Relaxed crystal structures

LaMn2Ni3 (Cmmm), relaxed in r2SCAN:
{"group": "Cmmm", "cell": {"a": 5.215, "b": 8.834, "c": 4.083}, "sites": [["La", "2a", 0, 0, 0], ["Ni", "4i", 0, 0.3437, 0], ["Ni", "2c", 0.5, 0, 0.5], ["Mn", "4f", 0.25, 0.25, 0.5]]}

ScMnNi (Imma), relaxed in r2SCAN:
{"group": "Imma", "cell": {"a": 5.073, "b": 5.188, "c": 6.846}, "sites": [["Sc", "4e", 0, 0.25, 0.6197], ["Mn", "4a", 0, 0, 0], ["Ni", "4c", 0.25, 0.25, 0.25]]}

Mn2NiGe2 (P-6m2), relaxed in r2SCAN:
{"group": "P-6m2", "cell": {"a": 3.968, "c": 5.415}, "sites": [["Mn", "2g", 0, 0, 0.2564], ["Ge", "1c", "1/3", "2/3", 0], ["Ni", "1e", "2/3", "1/3", 0], ["Ge", "1f", "2/3", "1/3", 0.5]]}

V2NiSb2 (P-6m2), relaxed in r2SCAN:
{"group": "P-6m2", "cell": {"a": 4.296, "c": 5.587}, "sites": [["V", "2g", 0, 0, 0.2634], ["Sb", "1c", "1/3", "2/3", 0], ["Ni", "1e", "2/3", "1/3", 0], ["Sb", "1f", "2/3", "1/3", 0.5]]}

V2NiSbPo (P-6m2), relaxed in r2SCAN:
{"group": "P-6m2", "cell": {"a": 4.354, "c": 5.861}, "sites": [["V", "2g", 0, 0, 0.2438], ["Sb", "1c", "1/3", "2/3", 0], ["Ni", "1e", "2/3", "1/3", 0], ["Po", "1f", "2/3", "1/3", 0.5]]}

Mn4Ni2Pt2B (P4/mmm), relaxed in r2SCAN:
{"group": "P4/mmm", "cell": {"a": 4.134, "c": 6.816}, "sites": [["B", "1a", 0, 0, 0], ["Mn", "2f", 0, 0.5, 0], ["Mn", "2e", 0, 0.5, 0.5], ["Ni", "2g", 0, 0, 0.2837], ["Pt", "2h", 0.5, 0.5, 0.2588]]}

ThMn2Ni3 (Cmmm), relaxed in r2SCAN:
{"group": "Cmmm", "cell": {"a": 5.209, "b": 8.588, "c": 4.087}, "sites": [["Th", "2a", 0, 0, 0], ["Ni", "4i", 0, 0.339, 0], ["Ni", "2c", 0.5, 0, 0.5], ["Mn", "4f", 0.25, 0.25, 0.5]]}

Fe2NiSb2 (P-6m2), relaxed in r2SCAN:
{"group": "P-6m2", "cell": {"a": 4.265, "c": 5.257}, "sites": [["Fe", "2g", 0, 0, 0.2558], ["Sb", "1c", "1/3", "2/3", 0], ["Ni", "1e", "2/3", "1/3", 0], ["Sb", "1f", "2/3", "1/3", 0.5]]}

Mn4Ni2As (P4/mmm), relaxed in r2SCAN:
{"group": "P4/mmm", "cell": {"a": 4.021, "c": 6.408}, "sites": [["As", "1a", 0, 0, 0], ["Mn", "4i", 0, 0.5, 0.2568], ["Ni", "1b", 0, 0, 0.5], ["Ni", "1d", 0.5, 0.5, 0.5]]}

Mn4NiIrAs (P4/mmm), relaxed in r2SCAN:
{"group": "P4/mmm", "cell": {"a": 3.872, "c": 6.982}, "sites": [["As", "1a", 0, 0, 0], ["Mn", "4i", 0, 0.5, 0.2512], ["Ir", "1b", 0, 0, 0.5], ["Ni", "1d", 0.5, 0.5, 0.5]]}
